Relaxed structures: Fd-3m Si(110) on Pnma LaGaO3(100)

2 cells of Si(110) on 1 of LaGaO3(100), with [001] along [001]; the film is strained by +1.5% and +1.2% in the plane and −0.6% along its normal. The learned potential PET-MAD placed the film on the substrate, for up to three pairs of terminations. DFT then relaxed up to 6 Å on each side of the interface, with the rest of the substrate held and the rest of the film rigid, and the same atoms of each slab alone.

The interface (Ga14H4La14O42Si48), relaxed in r2SCAN+rVV10:
122
Lattice="5.5103 0 0 0 7.7711 0 0 0 56" pbc="T T F"
O 1.032 3.967 6.836
O 1.028 7.688 6.836
La 0.16 1.944 7.683
O 3.164 5.83 7.688
O 2.596 1.939 7.864
Ga 2.615 3.963 7.878
La 0.061 5.83 7.899
Ga 2.613 7.696 7.877
O 4.293 0.219 8.938
O 4.291 3.667 8.934
O 1.589 4.148 9.471
O 1.587 7.505 9.47
La 2.841 1.942 10.392
O 0.347 1.943 10.534
O 5.153 5.828 10.542
Ga 5.508 3.898 10.552
Ga 5.508 7.759 10.552
La 2.749 5.828 10.746
O 4.005 0.286 11.796
O 4.006 3.598 11.796
O 1.233 4.173 12.098
O 1.233 7.484 12.098
La 5.482 1.943 13.202
Ga 2.755 0 13.324
Ga 2.755 3.886 13.324
O 3.137 5.828 13.274
O 2.374 1.943 13.374
La 0.028 5.828 13.446
O 4.277 0.287 14.55
O 4.277 3.599 14.55
O 1.522 4.173 14.843
O 1.522 7.484 14.843
La 2.784 1.943 15.948
O 5.129 5.828 16.02
Ga 0 0 16.069
O 0.382 1.943 16.119
Ga 0 3.886 16.069
La 2.727 5.828 16.191
O 3.988 0.287 17.295
O 3.988 3.599 17.295
O 1.233 4.173 17.589
O 1.233 7.484 17.589
La 5.482 1.943 18.693
Ga 2.755 0 18.815
Ga 2.755 3.886 18.815
O 3.137 5.828 18.765
O 2.374 1.943 18.864
La 0.028 5.828 18.936
O 4.292 0.248 20.01
O 4.293 3.638 20.01
O 1.537 4.131 20.38
O 1.537 7.526 20.38
La 2.77 1.943 21.417
O 5.207 5.828 21.486
Ga 5.496 0.006 21.574
O 0.322 1.943 21.605
Ga 5.496 3.88 21.574
La 2.772 5.828 21.618
O 3.921 0.201 22.695
O 3.921 3.684 22.694
O 1.02 4.107 23.298
O 1.02 7.549 23.298
O 2.392 1.943 23.957
O 2.984 5.828 24.016
Ga 2.705 0.034 24.176
La 5.433 1.942 24.25
Ga 2.705 3.852 24.176
La 5.323 5.828 24.488
O 4.089 0.128 25.514
O 4.089 3.757 25.514
Si 1.763 1.942 26.919
Si 1.897 5.828 26.897
Si 3.221 0.057 27.036
Si 3.221 3.827 27.036
Si 0.557 5.827 28.846
Si 4.705 0.002 28.862
Si 0.541 1.943 28.91
Si 4.703 3.882 28.863
Si 1.936 1.942 30.795
Si 3.289 3.893 30.769
Si 1.915 5.829 30.776
Si 3.291 7.763 30.768
Si 0.527 1.942 32.689
Si 4.673 3.885 32.689
Si 0.527 5.828 32.689
Si 4.673 7.77 32.689
Si 3.283 -0.001 34.598
Si 1.918 1.942 34.598
Si 3.283 3.885 34.598
Si 1.918 5.827 34.598
Si 0.527 1.942 36.507
Si 4.673 3.885 36.507
Si 0.527 5.828 36.507
Si 4.673 7.77 36.507
Si 3.283 -0.001 38.416
Si 1.918 1.942 38.416
Si 3.283 3.885 38.416
Si 1.918 5.827 38.416
Si 0.527 1.942 40.324
Si 4.673 3.885 40.325
Si 0.527 5.828 40.324
Si 4.673 7.77 40.325
Si 3.283 -0.001 42.233
Si 1.918 1.942 42.233
Si 3.283 3.885 42.233
Si 1.918 5.827 42.233
Si 4.674 0.004 44.135
Si 0.524 1.947 44.134
Si 4.674 3.89 44.135
Si 0.524 5.832 44.134
Si 3.276 0.007 46.033
Si 1.923 1.949 46.033
Si 3.276 3.893 46.033
Si 1.923 5.835 46.033
Si 4.689 0.011 47.909
Si 0.508 1.955 47.909
Si 4.689 3.896 47.909
Si 0.508 5.841 47.909
H 3.853 0.011 49.149
H 1.346 1.956 49.147
H 3.853 3.897 49.149
H 1.346 5.842 49.147

The strained slab of Fd-3m Si(110) alone (H4Si48), relaxed in r2SCAN+rVV10:
52
Lattice="5.5103 0 0 0 7.7711 0 0 0 35.84" pbc="T T F"
Si 1.75 1.931 6.802
Si 1.766 5.816 6.813
Si 2.868 3.868 7.489
Si 2.867 7.765 7.489
Si 0.512 1.931 8.828
Si 0.519 5.817 8.829
Si 4.697 3.877 8.877
Si 4.696 7.757 8.876
Si 1.867 1.932 10.761
Si 3.232 3.877 10.772
Si 1.866 5.818 10.765
Si 3.232 7.758 10.772
Si 0.487 1.933 12.683
Si 4.632 3.875 12.683
Si 0.487 5.818 12.683
Si 4.632 7.761 12.683
Si 1.877 1.932 14.592
Si 3.242 3.876 14.592
Si 1.877 5.818 14.592
Si 3.242 7.761 14.592
Si 0.487 1.933 16.5
Si 4.632 3.875 16.501
Si 0.487 5.818 16.5
Si 4.632 7.761 16.501
Si 1.877 1.932 18.41
Si 3.242 3.876 18.409
Si 1.877 5.818 18.41
Si 3.242 7.761 18.409
Si 0.487 1.933 20.318
Si 4.632 3.875 20.319
Si 0.487 5.818 20.318
Si 4.632 7.761 20.319
Si 1.877 1.932 22.227
Si 3.242 3.876 22.227
Si 1.877 5.818 22.227
Si 3.242 7.761 22.227
Si 0.484 1.937 24.128
Si 4.633 3.88 24.128
Si 0.484 5.823 24.128
Si 4.633 7.766 24.128
Si 1.882 1.94 26.027
Si 3.236 3.883 26.027
Si 1.882 5.826 26.027
Si 3.236 7.769 26.027
Si 4.649 0.001 27.903
Si 0.467 1.946 27.903
Si 4.649 3.887 27.903
Si 0.467 5.831 27.903
H 3.812 0.002 29.143
H 1.306 1.947 29.14
H 3.812 3.888 29.143
H 1.306 5.833 29.14

The interface (Ga14H4La14O42Si48), relaxed in r2SCAN+rVV10:
122
Lattice="5.5103 0 0 0 7.7711 0 0 0 56" pbc="T T F"
O 1.026 3.901 6.917
O 4.745 7.749 6.871
O 2.537 1.768 7.824
La 0.128 1.846 7.899
Ga 2.582 3.889 7.936
O 2.949 5.832 7.863
Ga 3.117 7.728 7.853
La 0.034 5.755 7.953
O 4.255 3.638 8.882
O 1.3 7.517 9.253
O 4.018 0.18 9.475
O 1.591 4.049 9.565
O 0.307 1.94 10.65
La 2.779 1.924 10.559
O 5.134 5.769 10.596
Ga 0.008 3.883 10.679
La 2.716 5.895 10.712
Ga 5.49 7.729 10.668
O 3.98 3.593 11.851
O 4.046 0.281 11.999
O 1.233 4.173 12.179
O 1.233 7.484 12.179
La 5.482 1.943 13.283
Ga 2.755 0 13.405
Ga 2.755 3.886 13.405
O 3.137 5.828 13.355
O 2.374 1.943 13.454
La 0.028 5.828 13.527
O 4.277 0.287 14.631
O 4.277 3.599 14.631
O 1.522 4.173 14.924
O 1.522 7.484 14.924
La 2.784 1.943 16.028
O 5.129 5.828 16.1
Ga 0 0 16.15
O 0.382 1.943 16.2
Ga 0 3.886 16.15
La 2.727 5.828 16.272
O 3.988 0.287 17.376
O 3.988 3.599 17.376
O 1.233 4.173 17.669
O 1.233 7.484 17.669
La 5.482 1.943 18.774
O 3.137 5.828 18.846
Ga 2.755 0 18.895
O 2.374 1.943 18.945
Ga 2.755 3.886 18.895
La 0.028 5.828 19.017
O 4.312 3.633 20.069
O 4.217 0.272 20.199
O 1.479 7.507 20.37
O 1.546 4.148 20.451
La 2.775 1.902 21.535
Ga 0.033 0.017 21.649
Ga 5.494 3.915 21.618
O 5.166 5.859 21.574
O 0.363 1.955 21.653
La 2.747 5.841 21.72
O 3.927 3.608 22.733
O 4.183 0.271 23.089
O 1.365 7.465 23.116
O 1.065 4.223 23.284
O 2.343 1.982 24.086
O 3.188 5.73 24.073
La 5.464 2.099 24.21
Ga 2.728 3.894 24.255
Ga 2.741 0.083 24.451
La 5.444 6.071 24.479
O 3.989 3.424 25.662
O 0.594 0.536 25.788
Si 1.626 5.016 26.883
Si 2.985 7.014 26.924
Si 2.987 3.123 27.008
Si 1.574 1.051 27.067
Si 0.268 5.033 28.811
Si 4.44 6.988 28.798
Si 0.225 1.185 28.944
Si 4.386 3.105 28.89
Si 1.619 5.055 30.748
Si 3.017 6.975 30.717
Si 1.663 1.154 30.79
Si 2.984 3.119 30.775
Si 0.242 1.163 32.667
Si 4.388 3.105 32.667
Si 0.242 5.048 32.667
Si 4.388 6.99 32.667
Si 1.633 1.162 34.576
Si 2.998 3.105 34.575
Si 1.633 5.048 34.576
Si 2.998 6.991 34.575
Si 0.242 1.163 36.484
Si 4.388 3.105 36.485
Si 0.242 5.048 36.484
Si 4.388 6.99 36.485
Si 1.633 1.162 38.394
Si 2.998 3.105 38.393
Si 1.633 5.048 38.394
Si 2.998 6.991 38.393
Si 0.242 1.163 40.302
Si 4.388 3.105 40.302
Si 0.242 5.048 40.302
Si 4.388 6.99 40.302
Si 1.633 1.162 42.211
Si 2.998 3.105 42.211
Si 1.633 5.048 42.211
Si 2.998 6.991 42.211
Si 0.24 1.167 44.111
Si 4.389 3.11 44.112
Si 0.24 5.053 44.111
Si 4.389 6.995 44.112
Si 1.638 1.17 46.011
Si 2.991 3.113 46.011
Si 1.638 5.055 46.011
Si 2.991 6.999 46.011
Si 0.223 1.176 47.887
Si 4.404 3.117 47.887
Si 0.223 5.061 47.887
Si 4.404 7.002 47.887
H 1.061 1.177 49.124
H 3.568 3.117 49.127
H 1.061 5.062 49.124
H 3.568 7.003 49.127
